Relaxed structures: amorphous Si53Ca30Sr17 oxide

A learned potential made each cell by melting and quenching, and DFT then relaxed it at 0 K.

A cell of the glass, with its volume free (Ca12O61Si21Sr7), relaxed in r2SCAN+rVV10:
101
Lattice="11.3784 0 0 0 11.3784 0 0 0 11.3784" pbc="T T T"
O 7.223 0.022 0.01
O 3.251 4.56 0.015
O 7.789 5.717 0.068
Si 6.832 6.973 0.161
O 2.969 0.612 0.312
O 0.933 6.507 0.448
O 9.297 9.873 0.365
Si 8.759 0.049 0.476
O 0.342 2.608 0.554
Sr 0.017 8.823 1.15
O 6.686 7.616 1.652
Ca 6.55 1.151 1.796
O 6.216 3.387 1.758
O 8.919 0.753 1.906
Si 3.109 0.971 1.874
Si 1.06 2.947 1.892
O 10.283 5.808 1.93
Si 0.535 5.895 1.855
O 2.68 2.542 2.058
Ca 4.246 4.691 2.105
O 3.571 7.172 2.089
O 1.163 4.488 2.302
O 4.491 0.65 2.554
O 1.952 0.124 2.696
O 8.581 4.1 3.033
O 1.097 6.905 3.013
Si 6.915 3.834 3.183
Si 7.228 7.714 3.179
O 0.399 2.171 3.255
Si 9.442 5.479 3.34
O 8.106 9.093 3.3
Si 2.714 6.931 3.435
Sr 4.461 9.514 3.36
O 8.316 6.599 3.549
O 11.071 9.105 3.53
O 5.978 5.009 3.708
O 6.662 11.267 3.707
Ca 9.377 1.918 3.825
Si 1.35 1.013 3.963
O 3.129 5.464 4.021
O 7.02 2.558 4.222
O 5.984 7.882 4.162
Si 7.766 10.302 4.299
O 10.471 5.412 4.534
O 2.83 8.07 4.55
O 9.293 10.936 4.641
Si 10.754 10.075 4.714
O 0.412 0.004 4.804
Ca 5.042 1.4 4.799
O 2.49 1.619 4.92
Ca 0.295 7.204 5.167
Ca 4.959 6.259 5.27
Ca 2.372 3.991 5.562
O 4.523 10.583 5.6
O 7.256 9.906 5.822
O 10.878 9.336 6.162
O 9.736 2.16 6.304
O 4.534 3.944 6.363
Si 5.87 10.573 6.518
O 6.238 0.782 6.714
O 1.49 5.846 6.674
Sr 2.208 10.905 6.673
Ca 7.474 2.684 6.768
O 0.587 3.513 7.154
Sr 9.207 11.006 7.246
Si 10.904 2.279 7.43
O 5.166 6.257 7.505
O 0.244 0.847 7.69
Si 5.143 4.644 7.719
Si 0.722 5.056 7.85
O 5.748 9.867 7.953
O 6.586 4.082 8.184
O 2.044 9.181 8.228
O 10.784 5.792 8.359
O 8.1 1.373 8.618
Sr 11.227 8.198 8.577
O 10.329 2.691 8.955
O 4.221 4.297 9.039
Ca 5.439 7.919 8.972
O 9.118 9.562 9.064
O 1.645 4.809 9.219
O 3.134 11.325 9.29
Ca 6.366 0.164 9.35
Si 2.551 9.723 9.66
Si 9.001 2.074 9.75
O 2.578 2.422 9.833
Si 2.898 4.049 9.924
Sr 0.585 0.906 10.239
Si 3.584 1.201 10.278
O 3.743 8.838 10.261
O 5.082 1.667 10.377
Si 8.911 8.83 10.476
O 8.367 3.193 10.647
Ca 6.336 4.066 10.601
O 7.362 8.254 10.575
O 1.234 9.861 10.617
O 9.627 0.839 10.677
Sr 9.982 5.17 10.69
O 10.021 7.693 10.68
O 5.408 6.539 10.904
Ca 3.181 6.904 11.298

A cell of the glass, with its volume free (Ca12O61Si21Sr7), relaxed in r2SCAN+rVV10:
101
Lattice="11.2348 0 0 0 11.2348 0 0 0 11.2348" pbc="T T T"
O 9.849 3.68 0.027
Ca 9.517 6.07 0.048
O 7.412 9.379 0.029
Si 5.004 2.03 0.09
Ca 5.747 4.973 0.222
Ca 9.935 9.221 0.159
Si 1.972 8.943 0.408
O 0.961 2.656 0.46
O 2.574 10.542 0.497
O 6.46 2.35 0.665
O 6.065 7.221 0.927
O 4.009 1.258 1.148
Si 10.752 2.813 1.099
O 0.235 5.819 1.153
Si 7.264 8.267 1.193
O 8.724 7.582 1.436
O 9.879 1.459 1.502
O 3.523 5.153 1.572
O 4.832 9.973 1.675
Si 3.574 11.032 1.73
O 1.755 8.528 1.942
O 10.031 10.153 2.241
Sr 3.974 7.499 2.305
O 10.798 3.667 2.514
Si 0.038 5.258 2.623
O 7.041 9.129 2.593
Si 10.192 0.404 2.813
O 5.581 4.224 2.792
Si 3.97 4.311 2.892
Sr 7.137 2.374 3.059
Si 5.731 9.968 3.14
O 2.96 11.071 3.18
O 5.961 0.265 3.528
O 0.332 0.725 3.536
O 3.157 3.074 3.497
O 1.355 5.126 3.544
O 10.188 6.02 3.601
Ca 8.939 8.456 3.66
Ca 1.34 9.615 3.836
O 8.958 0.744 3.899
O 4.933 8.998 4.135
O 8.286 4.138 4.191
O 3.838 5.54 4.158
Ca 0.899 2.666 4.546
Si 8.961 5.501 4.597
Si 2.313 5.842 4.658
O 7.911 6.692 4.744
Sr 4.071 1.262 4.813
Ca 6.135 5.101 4.923
O 1.973 7.363 4.874
O 10.732 8.771 4.963
O 7.841 9.888 5.191
Si 8.577 0.037 5.342
O 5.963 2.804 5.4
O 1.822 4.952 5.973
O 9.732 5.305 6.12
O 2.104 1.762 6.197
O 10.006 11.006 6.186
O 7.868 1.143 6.306
Ca 0.175 6.939 6.309
Sr 5.901 8.85 6.371
Si 10.66 9.514 6.393
Si 6.89 2.411 6.636
O 10.443 2.736 6.552
O 5.878 6.245 6.868
O 7.868 3.684 7.038
Si 9.522 3.92 7.026
O 0.867 9.416 7.063
O 9.683 8.538 7.298
Si 2.136 4.963 7.598
Si 2 1.939 7.77
O 3.715 5.101 7.838
O 5.997 2.01 7.93
O 5.078 10.689 7.891
Si 4.752 6.351 8.037
O 4.037 7.801 7.98
Ca 10.107 0.945 8.127
O 1.744 3.527 8.239
O 1.305 6.181 8.241
Ca 7.589 6.121 8.422
O 7.291 8.461 8.369
Si 4.955 0.898 8.515
O 3.447 1.527 8.478
O 9.718 4.398 8.616
O 0.975 1.121 8.703
Ca 1.965 8.375 8.722
Si 8.832 8.796 8.716
O 9.22 10.277 9.292
O 8.709 2.104 9.47
O 5.504 6.182 9.469
O 9.323 7.586 9.707
Si 8.917 3.617 9.881
Sr 5.331 8.721 10.005
O 5.259 0.826 10.156
O 7.799 4.714 10.28
Ca 2.202 1.254 10.592
O 0.746 9.064 10.615
O 4.145 3.249 10.758
Sr 7.719 0.47 10.868
Sr 2.134 4.84 10.944
O 3.108 8.023 10.929

A cell of the glass, with its volume free (Ca12O60Si21Sr6), relaxed in r2SCAN+rVV10:
99
Lattice="11.2597 0 0 0 11.2597 0 0 0 11.2597" pbc="T T T"
Sr 2.708 4.278 0.005
O 5.994 7.848 0.174
O 2.642 10.839 0.182
O 10.368 10.452 0.323
Si 4.99 1.489 0.42
O 10.371 7.761 0.463
Si 11.248 9.07 0.524
Ca 7.28 4.153 0.72
O 0.613 5.394 0.764
Si 10.538 4.517 1.049
O 4.613 5.572 0.989
O 8.512 0.878 1.09
O 9.113 5.264 1.083
O 6.173 2.246 1.392
Ca 8.345 7.326 1.357
O 8.095 9.547 1.385
Si 9.174 10.697 1.453
O 3.779 1.343 1.604
Si 2.791 0.002 1.739
Sr 5.664 9.609 1.911
O 0.629 9.21 2.055
Si 7.463 1.533 2.164
O 1.312 0.465 2.283
O 10.728 3.945 2.576
Si 4.294 5.828 2.627
O 8.21 2.91 2.666
O 3.43 10.168 2.695
O 3.079 6.876 2.792
O 10.042 10.874 2.844
Sr 0.554 6.736 2.909
O 5.815 6.463 2.985
Si 0.414 10.572 3.027
O 6.82 0.497 3.173
O 4.015 4.383 3.283
O 9.335 7.046 3.385
Ca 4.807 2.162 3.644
Si 9.535 3.399 3.555
O 5.964 8.799 4.189
O 10.105 2.256 4.457
O 9.007 4.631 4.513
Si 5.934 7.221 4.475
Ca 3.043 8.536 4.495
O 0.679 10.395 4.567
Si 8.829 6.271 4.668
Ca 9.791 0.191 5.226
O 5.77 3.32 5.24
O 7.294 6.58 5.159
O 0.826 7.528 5.226
Ca 6.638 10.663 5.247
O 4.689 0.616 5.295
O 4.602 6.841 5.272
Ca 4.059 4.753 5.728
O 7.715 1.425 5.851
O 9.677 6.589 6.041
O 8.522 9.764 6.031
Si 6.677 2.565 6.333
Si 11.065 7.396 6.439
Ca 9.584 2.86 6.569
O 1.871 4.245 6.625
O 3.002 9.301 6.584
Ca 1.17 10.639 6.847
Si 4.446 0.772 6.873
O 10.961 1.03 6.941
O 2.943 1.024 7.308
O 7.519 3.588 7.276
O 10.601 8.776 7.257
O 5.53 1.909 7.429
Si 8.961 9.313 7.513
O 0.392 6.414 7.639
O 2.914 6.466 7.588
O 5.085 10.604 7.592
Si 1.686 5.388 7.731
O 5.23 5.307 7.832
Si 4.004 9.359 7.794
Ca 1.281 2.369 7.899
Sr 7.705 5.966 7.862
O 4.969 8.046 8.073
O 8.076 8.174 8.223
Si 4.342 6.536 8.331
O 10.382 3.019 8.638
O 8.81 10.516 8.595
Ca 6.051 3.454 9.094
O 1.152 0 9.245
O 1.608 4.766 9.22
O 3.261 9.581 9.232
O 9.489 5.353 9.49
Sr 10.138 0.788 9.574
Sr 6.703 9.693 9.654
Si 9.544 3.777 9.792
Ca 0.015 6.525 9.992
O 4.073 6.479 9.961
O 8.097 3.104 10.132
Si 2.043 10.239 10.074
O 6.456 5.455 10.393
O 4.543 2.631 10.648
O 1.1 8.953 10.596
Si 5.346 6.437 11.021
O 10.476 3.359 11.157
O 5.579 0.074 11.255

A cell of the glass, with its volume free (Ca12O61Si21Sr7), relaxed in r2SCAN+rVV10:
101
Lattice="11.2646 0 0 0 11.2646 0 0 0 11.2646" pbc="T T T"
O 5.786 9.144 0.136
Ca 10.504 2.858 0.156
Sr 9.665 6.774 0.262
Ca 2.687 5.917 0.577
Sr 6.309 4.354 0.702
O 5.439 6.649 0.744
O 5.925 1.729 0.764
O 0.533 8.017 0.755
Ca 4.854 10.969 1.18
Si 1.434 0.09 1.4
O 0.19 1.102 1.354
O 8.604 8.718 1.424
O 2.854 0.982 1.513
O 8.165 5.774 2.003
O 10.039 3.725 2.117
Ca 6.76 7.816 2.143
Ca 10.439 9.499 2.182
O 3.164 3.426 2.63
O 1.393 10.251 2.555
O 3.234 6.043 2.662
Si 8.977 4.668 2.845
Si 3.08 1.858 2.921
O 4.783 9.734 3.053
O 5.414 4.484 3.179
Si 3.746 4.78 3.435
O 4.52 1.258 3.453
Ca 11.158 2.194 3.491
O 7.815 3.657 3.456
O 10.265 0.007 3.841
O 2 1.41 4.015
O 9.827 5.523 4.022
Si 6.474 4.006 4.316
O 6.826 8.536 4.322
O 0.899 4.04 4.353
Ca 2.725 10.336 4.379
O 10.113 8.674 4.462
Si 5.546 9.494 4.451
Si 0.005 5.244 4.789
O 0.751 6.733 4.856
Si 5.126 1.189 4.975
O 3.672 4.744 5.036
Si 10.531 10.257 5.033
O 6.084 11.087 4.951
Sr 8.263 0.952 5.13
O 6.128 2.522 5.056
O 9.553 2.873 5.333
O 0.804 9.559 5.411
O 6.739 5.03 5.522
Sr 8.271 7.067 5.526
Si 0.061 8.055 5.46
O 4.485 9.089 5.602
O 4.078 1.094 6.151
Sr 2.519 3.118 6.293
O 9.733 10.664 6.326
O 10.805 4.961 6.373
Sr 4.586 6.493 6.535
Si 10.166 3.458 6.665
O 10.661 7.786 6.878
O 0.058 2.365 7.099
O 6.919 7.743 7.301
O 7.363 1.33 7.418
Ca 6.671 3.52 7.376
Sr 5.636 10.132 7.654
O 4.555 4.23 7.811
O 9.112 3.694 7.904
O 2.775 7.107 7.997
O 0.866 0.002 8.134
Ca 0.653 6.276 8.12
O 1.565 4.302 8.292
Ca 10.271 9.615 8.289
Si 0.009 1.306 8.351
Si 8.16 0.633 8.623
O 7.518 5.511 8.627
O 3.52 9.631 8.626
O 8.025 10.3 8.579
O 9.745 1.007 8.759
Si 7.16 7.151 8.779
Si 2.837 8.274 9.078
Si 8.92 4.771 9.186
Si 4.373 3.769 9.343
O 10.165 5.749 9.309
Ca 2.782 0.292 9.398
O 5.648 7.317 9.398
O 3.105 2.666 9.499
O 1.209 8.509 9.475
O 0.616 2.154 9.631
O 5.799 2.914 9.613
Si 1.637 3.493 9.655
O 8.239 7.767 9.777
O 5.016 0.359 9.935
O 7.594 1.057 10.117
Si 6.032 1.494 10.45
O 8.632 4.049 10.587
O 4.193 4.772 10.551
O 3.474 7.833 10.578
O 10.431 9.75 10.601
Ca 8.027 9.738 10.835
Si 5.121 7.746 10.895
Si 0.635 9.155 10.89
O 1.223 4.23 11.013
O 1.652 10.478 11.236

A cell of the glass, with its volume free (Ca12O61Si21Sr7), relaxed in r2SCAN+rVV10:
101
Lattice="11.1559 0 0 0 11.1559 0 0 0 11.1559" pbc="T T T"
O 4.082 5.953 0.13
O 5.042 1.251 0.216
O 9.254 3.25 0.212
O 2.185 8.877 0.457
O 1.264 0.219 0.943
O 5.829 3.996 0.918
O 6.342 6.725 1.029
Si 9.503 9.082 0.987
Sr 6.229 10.459 1.039
Si 5.297 5.471 1.1
O 0.054 4.62 1.209
O 8.637 10.404 1.28
Si 1.371 9.81 1.456
Si 9.879 3.751 1.675
O 11.002 9.336 1.707
O 9.125 7.72 1.793
Ca 3.492 7.567 1.894
Ca 4.391 2.521 1.959
O 2.338 3.524 1.974
O 1.76 6.292 2.192
Si 1.343 4.75 2.313
O 4.471 9.615 2.278
O 8.885 4.792 2.377
O 10.291 2.463 2.52
O 4.755 5.505 2.727
Ca 7.6 6.664 2.922
O 6.613 0.829 3.048
O 3.335 0.893 3.044
O 2.02 9.794 2.967
Ca 9.017 0.67 3.051
Ca 1.224 1.715 3.089
Si 3.545 10.48 3.242
Sr 11.045 7.401 3.405
O 5.862 3.286 3.686
O 0.725 4.553 3.836
Si 5.138 4.684 4.105
O 6.201 8.168 4.164
Si 6.63 1.919 4.254
O 11.111 0.532 4.623
O 8.17 2.29 4.577
Sr 9.635 4.11 4.741
O 6.262 5.647 4.849
O 4.047 10.21 4.791
O 8.784 10.371 4.789
O 3.915 4.314 5.025
O 9.223 6.616 4.98
O 1.867 7.475 4.97
O 11.091 9.125 5.314
Ca 6.592 10.186 5.299
Si 5.994 7.202 5.399
Si 10.25 10.564 5.428
O 6.002 1.353 5.632
Ca 2.068 5.339 5.558
Si 1.316 8.562 5.974
O 4.561 7.212 6.163
Si 3.588 10.635 6.296
Si 8.61 6.766 6.45
O 3.11 0.971 6.544
O 7.207 7.622 6.468
O 2.216 9.766 6.601
O 10.463 2.816 6.684
Sr 8.229 1.651 7.003
O 8.173 5.27 6.981
O 10.192 10.961 6.996
Ca 0.937 1.054 7.094
Sr 4.434 2.904 7.081
O 0.086 5.318 7.097
O 4.826 10.064 7.211
O 0.965 7.83 7.404
O 3.167 5.347 7.582
Si 4.24 6.53 7.633
Si 0.044 3.766 7.739
O 9.607 7.318 7.653
O 7.297 10.651 7.778
O 1.512 3.216 8.03
O 6.757 3.4 8.043
O 5.705 5.857 8.023
Si 11.105 6.71 7.987
Si 7.088 4.962 8.189
Si 5.846 10.511 8.464
O 5.21 0.853 8.837
O 3.871 7.578 8.783
Ca 9.385 10.294 8.993
O 10.312 3.87 9.131
Ca 1.941 8.62 9.425
O 9.06 1.479 9.464
O 0.427 6.521 9.492
O 0.583 10.666 9.503
O 4.099 3.04 9.637
O 7.574 5.43 9.649
Ca 2.616 4.715 9.762
O 5.883 9.581 9.781
O 2.754 0.775 9.993
Si 4.218 1.486 10.007
Ca 5.821 7.296 10.008
Si 10.053 2.559 10.095
Sr 6.891 2.834 10.409
Si 1.216 0.599 10.489
O 0.37 1.999 10.499
O 9.567 8.69 10.578
Sr 9.522 6.189 10.903

A cell of the glass, with its volume free (Ca12O61Si21Sr7), relaxed in r2SCAN+rVV10:
101
Lattice="11.2568 0 0 0 11.2568 0 0 0 11.2568" pbc="T T T"
O 3.766 3.994 0.116
Ca 9.164 11.035 0.079
O 0.946 3.418 0.267
O 5.939 5.781 0.452
Ca 5.912 11.08 0.554
Si 0.595 1.876 0.68
O 8.253 8.788 0.662
O 2.76 6.773 0.809
Sr 1.29 9.734 0.81
O 10.326 7.058 0.879
O 1.83 0.927 1.094
O 7.84 0.789 1.617
Ca 2.331 4.679 1.622
O 9.181 4.78 1.705
Ca 4.665 7.843 1.767
O 10.954 2.005 2.084
Si 9.786 6.179 2.157
O 10.433 10.56 2.236
O 5.153 0.63 2.471
O 3.18 9.817 2.591
O 6.069 9.387 2.664
O 11.252 5.814 2.863
Si 10.715 0.665 3.031
Ca 8.329 9.232 3.049
Sr 7.005 4.906 3.062
O 1.248 8.322 3.105
Si 7.792 1.25 3.155
O 4.928 6.075 3.203
O 8.892 7.002 3.203
Sr 2.974 1.08 3.275
O 2.336 6.018 3.507
Si 5.631 10.711 3.483
O 7.13 2.581 3.746
Si 0.942 6.838 3.729
O 9.333 1.168 3.831
Si 2.532 9.094 3.844
Sr 10.764 3.481 4.095
O 7.153 11.247 4.053
O 0.528 0.774 4.226
Si 3.771 6.323 4.237
O 1.967 3.483 4.339
O 3.561 7.947 4.525
O 4.775 10.808 4.838
O 2.113 10.051 5.075
O 0.418 7.093 5.175
O 4 2.513 5.426
O 7.717 5.2 5.498
O 3.756 5.34 5.515
Ca 9.461 6.787 5.465
Ca 5.934 1.52 5.606
Si 3.043 3.822 5.558
O 8.895 9.292 5.577
O 6.5 8.265 5.852
Ca 9.912 0.038 5.966
O 10.655 4.762 6.094
Ca 1.581 1.641 6.205
Ca 4.59 9.119 6.429
O 10.674 2.187 6.51
Si 7.596 9.158 6.55
Si 1.884 10.007 6.729
O 2.279 3.832 6.991
Si 7.524 4.699 6.992
O 6.952 10.631 7.102
O 0.577 10.857 7.062
Si 10.313 3.638 7.188
O 6.115 3.826 7.229
O 2.294 8.574 7.219
O 3.152 11.124 7.201
Sr 1.228 6.31 7.285
O 8.691 3.673 7.503
O 10.18 6.885 7.658
O 8.068 8.507 8.027
O 7.645 5.96 8.099
O 9.116 0.257 8.167
O 6.864 1.665 8.314
Si 8.821 7.107 8.374
Si 7.554 0.165 8.473
O 4.391 1.997 8.48
Si 5.796 2.858 8.526
Si 3.309 0.746 8.599
O 11.07 3.668 8.631
O 4.928 8.85 8.607
Ca 11.016 1.141 8.734
O 1.934 1.505 8.813
Ca 2.186 3.68 9.387
O 5.815 3.855 9.794
O 1.505 5.923 9.813
Si 4.032 9.317 9.821
O 3.68 10.944 9.786
O 4.151 6.091 9.853
O 7.212 10.886 9.944
O 8.973 7.083 10.016
Sr 6.478 7.668 10.061
O 2.663 8.408 10.052
Si 2.718 6.778 10.453
Sr 10.396 4.835 10.606
O 10.556 9.268 10.684
Si 4.951 4.904 10.793
O 10.839 1.185 10.889
Si 9.542 8.158 11.183
O 4.878 9.133 11.2
